Relaxed structures from a DFT study of Sn on In's site at the intrinsic stacking fault on (111) in InSb (F-43m)

They can include metastable forms, forms that only their symmetry keeps from distorting, and reference structures, such as a clean host or a free molecule. Many lattices were held, and may come from another functional. Learned potentials proposed many of the starting structures, and made any amorphous part.

A periodic cell with the fault and a point defect at one site (59 In, 60 Sb and 1 Sn atoms, charge +1), relaxed in r2SCAN:
120
Lattice="13.928 -8.0413 0 0 16.0826 0 0 0 18.9736" pbc="T T T"
In 6.966 -4.023 0
In 11.603 -4.021 0
In 11.61 4.02 0
In -0.001 8.044 0
In 9.286 8.045 0
In 2.319 12.06 0
Sb 6.964 -4.02 2.839
Sb 11.605 -4.021 2.839
Sb 0.001 0.002 2.825
Sb 4.642 -0.004 2.826
Sb 9.282 0.002 2.824
Sb 2.317 4.023 2.826
Sb 6.967 4.023 2.826
Sb 11.606 4.02 2.839
Sb 0 8.042 2.839
Sb 4.642 8.039 2.825
Sb 9.284 8.042 2.839
Sb 2.32 12.062 2.839
In 4.642 2.681 3.741
In 9.285 -5.361 3.78
In 2.319 -1.337 3.772
In 6.965 -1.337 3.771
In 11.603 -1.338 3.769
In 0 2.678 3.772
In 9.284 2.678 3.772
In 2.324 6.702 3.772
In 6.96 6.702 3.772
In 11.609 6.703 3.769
In 0 10.722 3.78
In 4.642 10.719 3.769
Sb 9.284 -5.361 6.624
Sb 13.926 -5.361 6.62
Sb 2.319 -1.34 6.62
Sb 6.964 -1.342 6.619
Sb 11.603 -1.338 6.614
Sb 4.642 2.68 6.591
Sb 9.285 2.68 6.62
Sb 2.32 6.703 6.62
Sb 6.963 6.701 6.62
Sb 11.609 6.703 6.614
Sb -0.001 10.722 6.624
Sb 4.642 10.719 6.614
In 2.331 1.347 7.537
In 6.953 1.346 7.537
In 4.641 5.349 7.538
In 9.288 -2.68 7.566
In 13.924 -2.679 7.554
In 11.606 1.339 7.566
In 9.288 5.363 7.555
In 13.925 5.361 7.566
In 2.323 9.384 7.567
In 6.962 9.382 7.567
In 11.605 9.38 7.566
In 4.642 13.399 7.554
Sb 11.617 -6.698 10.422
Sb 9.275 -2.673 10.422
Sb 13.91 -2.671 10.411
Sb 2.315 1.337 10.422
Sb 6.97 1.336 10.421
Sb 11.594 1.343 10.422
Sb 4.641 5.366 10.423
Sb 9.301 5.37 10.411
Sb 2.322 9.37 10.422
Sb 6.959 9.369 10.422
Sb 0.008 13.412 10.422
Sb 4.642 13.382 10.411
In 13.913 -5.33 11.398
In 6.942 -1.369 11.399
In 11.592 -1.334 11.387
Sn 4.641 2.679 11.378
In 9.298 2.712 11.398
In 13.926 2.681 11.377
In 2.286 6.696 11.399
In 6.997 6.696 11.399
In 11.617 6.708 11.387
In 4.64 10.707 11.387
In 9.283 10.72 11.377
In 2.342 14.714 11.399
Sb 9.285 -5.361 14.229
Sb 13.915 -5.352 14.243
Sb 6.963 -1.355 14.243
Sb 11.605 -1.339 14.237
Sb 4.642 2.681 14.244
Sb 9.298 2.689 14.243
Sb 2.307 6.709 14.243
Sb 6.977 6.708 14.243
Sb 11.608 6.702 14.237
Sb 0 10.722 14.229
Sb 4.643 10.721 14.237
Sb 2.321 14.728 14.244
In 9.294 -2.687 15.187
In 13.92 -2.676 15.197
In 2.29 1.324 15.17
In 6.995 1.323 15.169
In 11.617 1.338 15.188
In 4.642 5.397 15.17
In 9.294 5.367 15.197
In 13.92 5.354 15.188
In 2.32 9.393 15.188
In 6.966 9.392 15.188
In 11.596 9.379 15.188
In 4.642 13.394 15.197
Sb 11.605 -6.699 18.027
Sb 9.283 -2.682 18.026
Sb 13.921 -2.677 18.033
Sb 2.328 1.345 18.012
Sb 6.956 1.345 18.011
Sb 11.607 1.342 18.027
Sb 4.642 5.353 18.012
Sb 9.291 5.365 18.033
Sb 2.319 9.381 18.027
Sb 6.965 9.381 18.027
Sb 0.001 13.401 18.027
Sb 4.642 13.396 18.033
In 0.003 0.002 18.957
In 4.642 -0.005 18.96
In 9.282 0.002 18.956
In 2.317 4.024 18.96
In 6.969 4.024 18.96
In 4.642 8.038 18.957

A periodic cell with the fault and a point defect at one site (59 In, 60 Sb and 1 Sn atoms, charge +1), relaxed in r2SCAN:
120
Lattice="13.928 -8.0413 0 0 16.0826 0 0 0 18.9736" pbc="T T T"
Sb 6.969 -4.024 2.827
Sb 11.612 -4.024 2.844
Sb 4.654 -0.006 2.817
Sb 9.291 -0.002 2.826
Sb 13.926 0.006 2.826
Sb 2.321 4.035 2.818
Sb 6.959 4.019 2.843
Sb 11.602 4.017 2.826
Sb 4.644 8.048 2.826
Sb 9.279 8.04 2.826
Sb 13.915 8.035 2.819
Sb 2.321 12.068 2.843
In 2.322 -1.319 3.742
In 0.018 2.671 3.744
In 4.625 2.671 3.741
In 6.976 -1.346 3.763
In 11.612 -1.339 3.773
In 9.283 2.675 3.773
In 13.924 2.685 3.773
In 2.322 6.716 3.763
In 6.958 6.703 3.773
In 11.594 6.694 3.764
In 4.647 10.727 3.773
In 9.287 10.716 3.774
Sb 9.295 -5.364 6.618
Sb 13.922 -5.357 6.617
Sb 6.979 -1.348 6.607
Sb 11.614 -1.347 6.618
Sb 4.652 2.686 6.614
Sb 9.275 2.677 6.617
Sb 2.321 6.719 6.607
Sb 6.956 6.695 6.617
Sb 11.592 6.693 6.607
Sb 0.001 10.731 6.617
Sb 4.641 10.733 6.617
Sb 2.32 14.733 6.614
In 4.676 -2.677 7.593
In 9.297 -2.686 7.578
Sn 2.323 1.341 7.57
In 6.979 1.31 7.592
In 11.606 1.341 7.574
In 0.019 5.388 7.592
In 4.624 5.39 7.592
In 9.275 5.355 7.578
In 13.895 5.363 7.592
In 2.322 9.395 7.578
In 6.964 9.382 7.574
In 11.593 9.352 7.592
Sb 4.655 -2.687 10.437
Sb 9.284 -2.681 10.428
Sb 2.319 1.34 10.437
Sb 6.975 1.332 10.436
Sb 11.606 1.339 10.426
Sb 0 5.376 10.436
Sb 4.641 5.376 10.435
Sb 9.284 5.36 10.428
Sb 13.913 5.354 10.437
Sb 2.32 9.382 10.428
Sb 6.963 9.382 10.426
Sb 11.593 9.373 10.436
In 9.275 -5.356 11.386
In 13.895 -5.343 11.369
In 6.97 -1.344 11.398
In 11.595 -1.336 11.386
In 4.671 2.698 11.368
In 9.294 2.684 11.385
In 13.926 2.669 11.386
In 2.32 6.709 11.397
In 6.972 6.707 11.385
In 11.597 6.696 11.398
In 4.641 10.711 11.386
In 2.32 14.706 11.368
Sb 9.284 -5.36 14.236
Sb 2.32 -1.334 14.223
Sb 6.967 -1.343 14.246
Sb 11.606 -1.339 14.236
Sb 0.004 2.677 14.223
Sb 4.638 2.678 14.222
Sb 9.285 2.681 14.235
Sb 2.32 6.706 14.245
Sb 6.964 6.701 14.235
Sb 11.602 6.699 14.246
Sb 0 10.721 14.236
Sb 4.643 10.722 14.236
In 11.606 -6.699 15.174
In 4.64 -2.68 15.174
In 9.291 -2.683 15.186
In 2.322 1.341 15.177
In 6.963 1.342 15.173
In 11.606 1.341 15.179
In -0.001 5.359 15.174
In 4.643 5.361 15.173
In 9.28 5.359 15.186
In 2.322 9.389 15.186
In 6.964 9.381 15.179
In 0.001 13.401 15.174
Sb 11.604 -6.699 18.018
Sb 9.29 -2.683 18.029
Sb 13.924 -2.68 18.018
Sb 2.32 1.34 18.018
Sb 6.964 1.343 18.017
Sb 11.606 1.34 18.02
Sb 4.644 5.361 18.017
Sb 9.279 5.358 18.028
Sb 2.32 9.388 18.028
Sb 6.963 9.382 18.02
Sb 0 13.4 18.017
Sb 4.641 13.4 18.018
In 4.645 -0.001 18.946
In 2.321 4.024 18.947
In 13.924 8.04 18.947
In 6.965 -4.021 18.958
In 11.611 -4.023 18.971
In 9.286 0 18.958
In 6.957 4.018 18.97
In 11.605 4.02 18.958
In -0.001 8.043 18.958
In 4.642 8.043 18.958
In 9.283 8.041 18.958
In 2.321 12.069 18.971

A periodic cell with the fault and a point defect at one site (59 In, 60 Sb and 1 Sn atoms, charge +1), relaxed in r2SCAN:
120
Lattice="13.928 -8.0413 0 0 16.0826 0 0 0 18.9736" pbc="T T T"
In 11.597 -4.015 0.006
In 9.294 -0.003 0.004
In 13.924 0.011 0.003
In 6.972 4.027 0.005
In 11.598 4.014 0.003
In 9.274 8.038 0.004
In 4.643 8.052 0.004
In 2.32 12.053 0.005
In 6.971 12.055 0.003
Sb 11.601 -4.018 2.84
Sb 0.006 0.005 2.826
Sb 4.633 0.005 2.826
Sb 9.284 0.001 2.839
Sb 13.925 0 2.839
Sb 2.32 4.012 2.826
Sb 6.967 4.024 2.84
Sb 11.606 4.02 2.839
Sb 4.642 8.041 2.839
Sb 9.284 8.043 2.839
Sb 2.32 12.057 2.84
Sb 6.961 12.061 2.839
In 13.922 -5.358 3.772
In 6.959 -1.338 3.772
In 11.604 -1.338 3.784
In 4.646 2.684 3.772
In 9.286 2.68 3.783
In 13.925 2.679 3.783
In 2.32 6.697 3.772
In 6.963 6.704 3.783
In 11.609 6.704 3.772
In 4.642 10.721 3.783
In 9.282 10.722 3.783
In 2.32 14.737 3.772
Sb 13.923 -5.359 6.614
Sb 6.959 -1.339 6.617
Sb 11.606 -1.34 6.625
Sb 4.645 2.683 6.614
Sb 9.283 2.68 6.625
Sb 13.925 2.68 6.625
Sb 2.319 6.697 6.617
Sb 6.961 6.701 6.625
Sb 11.608 6.703 6.617
Sb 4.642 10.722 6.625
Sb 9.283 10.721 6.625
Sb 2.319 14.738 6.614
In 2.32 1.341 7.535
In 11.606 -6.701 7.567
In 4.64 -2.679 7.567
In 9.283 -2.679 7.562
In 6.961 1.34 7.566
In 11.604 1.341 7.57
In -0.001 5.359 7.567
In 4.64 5.36 7.567
In 9.286 5.362 7.562
In 2.32 9.38 7.562
In 6.962 9.381 7.57
In -0.001 13.403 7.566
Sb 11.604 -6.701 10.426
Sb 9.282 -2.681 10.418
Sb 13.924 -2.68 10.426
Sb 2.32 1.34 10.396
Sb 6.964 1.341 10.426
Sb 11.606 1.34 10.426
Sb 4.642 5.362 10.426
Sb 9.284 5.361 10.418
Sb 13.926 5.36 10.426
Sb 2.319 9.38 10.418
Sb 6.962 9.382 10.426
Sb 4.641 13.4 10.426
In 2.32 -1.328 11.344
In 0.009 2.674 11.345
In 4.63 2.674 11.344
In 9.282 -5.358 11.372
In 6.963 -1.341 11.365
In 11.6 -1.341 11.372
In 9.286 2.683 11.371
In 2.319 6.701 11.365
In 6.965 6.701 11.371
In 11.603 6.7 11.364
In 0 10.719 11.371
In 4.638 10.717 11.371
Sb 9.295 -5.363 14.227
Sb 13.921 -5.356 14.229
Sb 6.979 -1.349 14.221
Sb 11.614 -1.347 14.227
Sb 4.65 2.686 14.229
Sb 9.273 2.679 14.227
Sb 2.32 6.72 14.221
Sb 6.956 6.693 14.226
Sb 11.59 6.693 14.22
Sb 0.002 10.733 14.227
Sb 4.639 10.733 14.227
Sb 2.321 14.735 14.229
In 4.677 -2.677 15.199
In 9.298 -2.687 15.187
Sn 2.322 1.342 15.18
In 6.979 1.31 15.199
In 11.605 1.342 15.178
In 0.019 5.39 15.199
In 4.623 5.391 15.199
In 9.273 5.355 15.187
In 13.893 5.364 15.199
In 2.321 9.397 15.187
In 6.964 9.382 15.178
In 11.591 9.351 15.199
Sb 11.593 -6.695 18.032
Sb 9.281 -2.679 18.025
Sb 13.915 -2.672 18.032
Sb 2.319 1.34 18.034
Sb 6.975 1.347 18.032
Sb 11.604 1.341 18.019
Sb 13.926 5.347 18.032
Sb 4.653 5.369 18.032
Sb 9.287 5.363 18.025
Sb 2.32 9.379 18.025
Sb 6.962 9.381 18.019
Sb 4.643 13.389 18.032
In 4.673 -0.018 18.96
In 2.32 4.058 18.96
In 13.894 8.023 18.961

A periodic cell with the fault and a point defect at one site (59 In, 60 Sb and 1 Sn atoms, charge +1), relaxed in r2SCAN:
120
Lattice="13.928 -8.0413 0 0 16.0826 0 0 0 18.9736" pbc="T T T"
Sb 6.963 -4.011 2.829
Sb 11.616 -4.024 2.828
Sb 4.643 -0.012 2.828
Sb 9.301 -0.009 2.822
Sb 2.312 4.026 2.828
Sb 6.972 4.026 2.828
Sb 11.597 4.017 2.828
Sb 0.008 8.036 2.828
Sb 9.277 8.035 2.828
Sb 13.912 8.032 2.821
Sb 4.643 8.059 2.822
Sb 2.322 12.072 2.828
In 9.286 -5.361 3.781
In 13.913 -5.391 3.798
In 6.999 -1.338 3.798
In 11.62 -1.347 3.784
Sn 4.642 2.68 3.778
In 9.301 2.651 3.798
In 2.34 6.73 3.798
In 6.946 6.73 3.798
In 11.594 6.694 3.784
In 0 10.722 3.781
In 4.643 10.737 3.784
In 2.287 14.744 3.798
Sb 9.284 -5.361 6.622
Sb 13.914 -5.356 6.63
Sb 6.966 -1.354 6.631
Sb 11.606 -1.339 6.622
Sb 4.642 2.68 6.633
Sb 9.298 2.686 6.631
Sb 2.31 6.71 6.631
Sb 6.975 6.71 6.631
Sb 11.608 6.702 6.623
Sb 0 10.722 6.622
Sb 4.643 10.721 6.622
Sb 2.319 14.729 6.631
In 9.296 -2.686 7.582
In 13.92 -2.676 7.582
In 2.289 1.322 7.564
In 6.996 1.322 7.565
In 11.616 1.335 7.582
In 4.642 5.398 7.564
In 9.294 5.366 7.583
In 13.918 5.355 7.582
In 2.322 9.393 7.582
In 6.964 9.393 7.582
In 11.596 9.377 7.582
In 4.642 13.394 7.583
Sb 4.643 -2.681 10.43
Sb 9.287 -2.681 10.432
Sb 2.326 1.343 10.418
Sb 6.958 1.344 10.418
Sb 11.608 1.338 10.432
Sb -0.001 5.362 10.43
Sb 4.643 5.355 10.418
Sb 9.285 5.361 10.431
Sb 13.925 5.362 10.432
Sb 2.321 9.383 10.432
Sb 6.962 9.384 10.432
Sb 11.606 9.379 10.432
In 9.285 -5.362 11.38
In 2.321 -1.34 11.372
In 6.963 -1.339 11.372
In 11.606 -1.342 11.384
In 0 2.68 11.372
In 4.641 2.68 11.378
In 9.284 2.679 11.372
In 2.322 6.7 11.372
In 6.962 6.701 11.372
In 11.603 6.7 11.385
In -0.001 10.723 11.38
In 4.641 10.723 11.384
Sb 9.285 -5.36 14.232
Sb 13.926 -5.362 14.227
Sb 6.967 -1.341 14.227
Sb 11.614 -1.343 14.238
Sb 4.643 2.681 14.23
Sb 9.287 2.68 14.227
Sb 2.322 6.705 14.227
Sb 6.964 6.704 14.227
Sb 11.601 6.698 14.239
Sb 0 10.722 14.232
Sb 4.643 10.73 14.238
Sb 2.319 14.742 14.227
In 4.643 -2.67 15.178
In 9.29 -2.68 15.172
In 2.32 1.34 15.161
In 6.967 1.339 15.161
In 11.609 1.339 15.172
In 0.009 5.356 15.178
In 4.642 5.365 15.161
In 9.278 5.357 15.179
In 13.926 5.36 15.172
In 2.324 9.385 15.172
In 6.964 9.385 15.172
In 11.605 9.381 15.172
Sb 4.643 -2.674 18.029
Sb 9.29 -2.683 18.016
Sb 2.309 1.333 18.008
Sb 6.975 1.333 18.008
Sb 11.612 1.338 18.016
Sb 0.006 5.358 18.029
Sb 4.642 5.375 18.008
Sb 9.279 5.357 18.03
Sb 13.923 5.357 18.016
Sb 2.321 9.387 18.016
Sb 6.965 9.388 18.016
Sb 11.601 9.38 18.016
In 4.642 0.02 18.932
In 2.339 4.011 18.932
In 6.946 4.01 18.932
In 6.968 -4.015 18.961
In 11.609 -4.025 18.961
In 9.297 -0.006 18.954
In 11.605 4.015 18.961
In 0.006 8.043 18.961
In 9.28 8.042 18.961
In 13.916 8.035 18.954
In 4.643 8.055 18.954
In 2.318 12.067 18.961

A periodic cell with the fault and a point defect at one site (59 In, 60 Sb and 1 Sn atoms, charge +1), relaxed in r2SCAN:
120
Lattice="13.928 -8.0413 0 0 16.0826 0 0 0 18.9736" pbc="T T T"
In 6.975 -4.027 0
In 11.623 -3.994 0.014
In 4.656 -0.029 0.013
In 2.304 4.048 0.014
In 6.951 4.014 0
In 11.573 4.021 0.014
In 9.27 8.013 0.014
In -0.001 8.055 0
In 2.353 12.063 0.013
Sb 13.926 -8.041 2.845
Sb 6.96 -4.019 2.836
Sb 11.594 -4.013 2.844
Sb 4.653 0.006 2.844
Sb 9.284 -0.001 2.832
Sb 2.331 4.028 2.844
Sb 6.965 4.022 2.836
Sb 11.604 4.006 2.844
Sb -0.001 8.038 2.836
Sb 4.642 8.041 2.832
Sb 9.272 8.047 2.844
Sb 2.321 12.048 2.844
In 9.275 -5.356 3.79
In 2.351 -1.359 3.771
In 6.973 -1.344 3.788
In 11.603 -1.329 3.788
In -0.001 2.717 3.772
In 4.65 2.686 3.79
In 9.276 2.673 3.789
In 13.926 2.67 3.79
In 2.323 6.712 3.788
In 6.953 6.698 3.789
In 11.574 6.683 3.772
In 4.65 10.715 3.788
Sb 9.28 -5.358 6.627
Sb 13.926 -5.37 6.614
Sb 2.312 -1.335 6.613
Sb 6.963 -1.339 6.627
Sb 11.604 -1.341 6.627
Sb 4.645 2.683 6.627
Sb 9.285 2.678 6.627
Sb 2.322 6.701 6.627
Sb 6.962 6.703 6.627
Sb 11.613 6.706 6.614
Sb -0.001 10.717 6.627
Sb 4.641 10.72 6.627
In 11.601 -6.698 7.567
In 4.639 -2.678 7.562
In 9.284 -2.679 7.577
In 2.325 1.343 7.566
In 6.964 1.341 7.577
In 11.606 1.34 7.577
In -0.001 5.358 7.562
In 4.643 5.362 7.577
In 9.287 5.362 7.561
In 2.321 9.381 7.577
In 6.962 9.382 7.577
In -0.001 13.397 7.566
Sb 11.606 -6.701 10.42
Sb 4.641 -2.681 10.417
Sb 9.284 -2.683 10.43
Sb 2.319 1.34 10.42
Sb 6.96 1.342 10.43
Sb 11.608 1.341 10.43
Sb -0.001 5.361 10.417
Sb 4.642 5.358 10.43
Sb 9.284 5.36 10.417
Sb 13.927 5.361 10.419
Sb 2.318 9.383 10.43
Sb 6.965 9.383 10.43
In 9.288 -5.364 11.38
In 13.926 -5.359 11.36
In 2.321 -1.341 11.359
In 6.961 -1.34 11.37
In 11.605 -1.342 11.37
In 4.636 2.677 11.379
In 9.284 2.681 11.37
In 13.926 2.686 11.379
In 2.319 6.7 11.37
In 6.963 6.701 11.369
In 11.604 6.7 11.36
In 4.641 10.722 11.37
Sb 9.291 -5.364 14.241
Sb 2.332 -1.346 14.218
Sb 6.968 -1.344 14.226
Sb 11.606 -1.333 14.226
Sb -0.001 2.696 14.219
Sb 4.636 2.678 14.241
Sb 9.278 2.678 14.226
Sb 2.32 6.708 14.226
Sb 6.958 6.698 14.226
Sb 11.594 6.695 14.218
Sb -0.001 10.729 14.241
Sb 4.649 10.719 14.226
In 11.624 -6.711 15.144
In 2.303 1.331 15.144
In 0 13.423 15.144
In 4.653 -2.687 15.167
In 9.292 -2.678 15.173
In 6.961 1.334 15.172
In 11.601 1.347 15.172
In -0.001 5.376 15.167
In 4.635 5.363 15.172
In 9.273 5.355 15.167
In 2.326 9.388 15.172
In 6.967 9.375 15.173
Sb 11.598 -6.697 18.016
Sb 4.656 -2.689 18.01
Sb 9.291 -2.686 18.016
Sb 2.327 1.345 18.016
Sb 6.953 1.337 18.016
Sb 11.606 1.349 18.016
Sb 13.926 5.35 18.015
Sb -0.001 5.377 18.011
Sb 4.634 5.355 18.016
Sb 9.27 5.352 18.011
Sb 2.319 9.39 18.016
Sb 6.973 9.378 18.017
In 9.284 0 18.968
In 4.642 8.042 18.967
Sn -0.001 16.081 18.966
